Relaxed surfaces of ZnIn5O8 (F-43m)

Miller indices refer to the conventional cell with roughly a = 9.1 Å. A slab's termination, or an adsorbate's site, needn't be the most stable one. Unless it was free, the lattice is the bulk crystal's, which may come from another functional.

A (111) slab (10 In, 16 O and 2 Zn atoms), relaxed in r2SCAN+rVV10 with the first 11 atoms held:
28
Lattice="6.415 0 0 -3.2075 5.5555 0 0 0 24.1411" pbc="T T F"
O 1.734 1.001 11.025
O 4.681 1.001 11.025
O 3.207 3.553 11.025
O 0 3.704 10.98
In 0 0 11.733
In 3.207 1.852 12.408
Zn 0 3.704 13.043
O 3.207 0.093 13.73
O 1.684 2.731 13.73
O 4.731 2.731 13.73
O 0 0 13.857
In 0 3.704 6.868
Zn 0 0 8.387
O 0 1.925 8.526
O -1.54 4.593 8.526
O 1.54 4.593 8.526
O 3.207 1.852 8.746
In -1.595 2.783 9.713
In 1.595 2.783 9.713
In 0 5.546 9.713
In 1.61 0.929 15.083
In 4.805 0.929 15.083
In 3.207 3.697 15.083
O 3.207 1.852 16.054
O 0 1.734 16.185
O -1.705 4.688 16.185
O 1.705 4.688 16.185
In 0 3.704 16.341

A (111) slab (20 In, 32 O and 4 Zn atoms), relaxed in r2SCAN+rVV10 with the first 22 atoms held:
56
Lattice="6.415 0 0 0 11.111 0 0 0 24.8156" pbc="T T F"
O 1.734 1.001 11.025
O 4.681 1.001 11.025
O 3.207 3.553 11.025
O 0 3.704 10.98
O 1.473 6.557 11.025
O 4.941 6.557 11.025
O 0 9.109 11.025
O 3.207 9.259 10.98
In 0 0 11.733
In 3.207 5.556 11.733
In 3.207 1.852 12.408
In 0 7.407 12.408
Zn 0 3.704 13.043
Zn 3.207 9.259 13.043
O 3.207 0.093 13.73
O 1.684 2.731 13.73
O 4.731 2.731 13.73
O 0 5.648 13.73
O 1.523 8.287 13.73
O 4.892 8.287 13.73
O 0 0 13.857
O 3.207 5.556 13.857
In 0 3.716 6.876
Zn 0 0.05 8.39
Zn 3.207 5.488 8.392
O 0 1.986 8.49
O 1.517 4.558 8.517
O 4.898 4.558 8.517
O 3.207 1.88 8.741
O 3.207 7.318 8.716
O 0 7.383 8.732
O 1.582 10.218 8.655
O 4.833 10.218 8.655
In 1.626 8.362 9.602
In 4.789 8.362 9.602
In 3.207 11.077 9.608
In 1.59 2.766 9.694
In 4.825 2.766 9.694
In 0 5.554 9.692
In 3.207 3.675 14.983
In 1.59 6.508 14.985
In 4.825 6.508 14.985
In 1.613 0.913 15.059
In 4.802 0.913 15.059
In 0 9.258 15.056
O 3.207 1.879 16.044
O 0 7.377 16.04
O 0 1.765 16.166
In 0 3.73 16.222
O 1.501 10.225 16.195
O 4.914 10.225 16.195
O 1.756 4.735 16.262
O 4.659 4.735 16.262
O 3.207 7.211 16.282
In 3.207 9.243 16.272
In 3.207 5.545 17.943

A (100) slab (30 In, 48 O and 6 Zn atoms), relaxed in r2SCAN+rVV10:
84
Lattice="9.0721 0 0 0 9.0721 0 0 0 27.9482" pbc="T T F"
In 6.804 2.268 7.028
In 3.354 1.183 8.441
O 1.225 1.255 8.449
O 3.311 3.281 8.449
In 1.182 3.353 8.441
In 7.889 5.718 8.44
O 5.791 5.761 8.449
O 7.817 7.847 8.449
In 5.719 7.89 8.44
O 5.584 1.048 8.456
O 8.024 3.488 8.456
O 0.898 5.435 8.454
O 3.638 8.174 8.454
Zn 4.526 4.545 9.368
Zn 0.01 9.063 9.368
In 1.157 5.695 10.544
In 3.379 7.913 10.544
O 3.508 1.041 10.645
In 5.692 1.154 10.605
In 7.917 3.382 10.605
O 1.028 3.495 10.645
O 8.031 5.565 10.644
O 5.578 8.043 10.644
O 7.879 1.195 10.68
O 5.729 3.341 10.68
O 3.343 5.728 10.652
O 1.193 7.88 10.652
In 2.268 2.268 11.757
In 6.804 6.804 11.755
In 7.929 1.149 12.834
O 5.736 1.198 12.831
O 7.872 3.338 12.831
In 5.679 3.387 12.834
O 1.196 5.734 12.796
In 3.381 5.685 12.814
In 1.155 7.923 12.814
O 3.34 7.875 12.796
O 1.046 1.041 12.95
O 3.491 3.495 12.95
O 5.572 5.577 12.938
O 8.036 8.031 12.938
Zn 4.524 0 13.974
Zn 0.012 4.536 13.974
O 8.036 1.041 15.01
O 5.572 3.495 15.01
O 3.491 5.577 14.999
O 1.046 8.031 14.999
In 1.155 1.149 15.134
In 3.381 3.387 15.134
In 5.679 5.686 15.114
O 7.872 5.734 15.117
O 5.736 7.874 15.117
In 7.929 7.923 15.114
O 3.34 1.198 15.152
O 1.196 3.338 15.152
In 6.804 2.268 16.193
In 2.268 6.804 16.192
O 5.578 1.029 17.304
O 1.193 1.192 17.296
O 3.343 3.344 17.296
O 8.031 3.507 17.304
O 1.028 5.577 17.303
O 5.729 5.731 17.268
In 7.917 5.69 17.343
In 5.692 7.918 17.343
O 7.879 7.877 17.268
O 3.508 8.031 17.303
In 3.379 1.159 17.404
In 1.157 3.377 17.404
Zn 0.01 0.009 18.58
Zn 4.526 4.527 18.58
O 3.638 0.899 19.494
In 5.719 1.182 19.508
O 7.817 1.225 19.5
O 5.791 3.311 19.5
In 7.889 3.354 19.508
O 0.898 3.637 19.494
O 8.024 5.584 19.492
In 1.182 5.719 19.507
O 3.311 5.792 19.499
O 1.225 7.817 19.499
In 3.354 7.889 19.507
O 5.584 8.024 19.492
In 6.804 6.804 20.921

A (211) slab (30 In, 48 O and 6 Zn atoms), relaxed in r2SCAN+rVV10 with the first 36 atoms held:
84
Lattice="6.415 0 0 0 15.7134 0 0 0 25.4697" pbc="T T F"
O 3.207 9.788 10.781
Zn 0 0 10.874
O 0 2.063 10.874
In 0 5.873 10.874
O 0 9.661 10.874
In 0 11.785 10.874
In 3.207 13.756 10.892
O 3.207 2.017 11.024
O 1.473 7.255 11.724
O 4.941 7.255 11.724
In 1.588 3.28 11.79
In 4.827 3.28 11.79
O 1.684 15.026 11.846
O 4.731 15.026 11.846
O 0 4.55 12.633
In 3.207 0.635 12.726
O 3.207 4.424 12.726
In 3.207 6.547 12.726
In 0 8.518 12.744
Zn 3.207 10.476 12.726
O 3.207 12.538 12.726
O 0 12.493 12.876
O 1.734 2.017 13.576
O 4.681 2.017 13.576
In 1.62 13.756 13.642
In 4.795 13.756 13.642
O 1.523 9.788 13.698
O 4.892 9.788 13.698
O 3.207 15.026 14.485
In 0 1.309 14.577
In 3.207 3.28 14.596
Zn 0 5.238 14.577
O 0 7.3 14.577
In 0 11.111 14.577
O 0 14.899 14.577
O 3.207 7.255 14.728
In 0 0.645 7.116
O 0 12.637 7.352
O 3.207 12.703 7.491
Zn 0 10.767 7.763
O 1.448 1.996 8.057
O 4.967 1.996 8.057
In 1.555 13.755 8.151
In 4.86 13.755 8.151
O 1.593 9.955 8.293
O 4.822 9.955 8.293
In 3.207 11.082 8.932
In 3.207 1.41 8.96
In 0 3.163 9.009
O 0 15.031 9.017
O 3.207 15.02 9.028
O 0 7.23 9.305
O 3.207 7.203 9.27
Zn 3.207 5.394 9.555
In 1.618 8.494 9.8
In 4.797 8.494 9.8
O 1.504 4.468 9.989
O 4.911 4.468 9.989
O 1.714 12.542 9.967
O 4.701 12.542 9.967
O 1.444 12.524 15.402
O 4.971 12.524 15.402
O 1.661 4.53 15.504
O 4.754 4.53 15.504
In 1.625 8.606 15.545
In 4.79 8.606 15.545
O 0 9.745 16.188
O 3.207 1.961 16.405
In 3.207 5.87 16.446
Zn 3.207 0.011 16.498
O 3.207 9.604 16.526
In 0 13.953 16.527
O 0 1.952 16.555
In 3.207 12.889 16.568
O 1.859 14.472 17.223
O 4.556 14.472 17.223
In 1.572 3.183 17.276
In 4.843 3.183 17.276
O 1.733 7.192 17.293
O 4.682 7.192 17.293
In 0 6.243 17.718
O 3.207 4.307 17.944
O 0 4.266 18.216
In 3.207 8.763 18.539
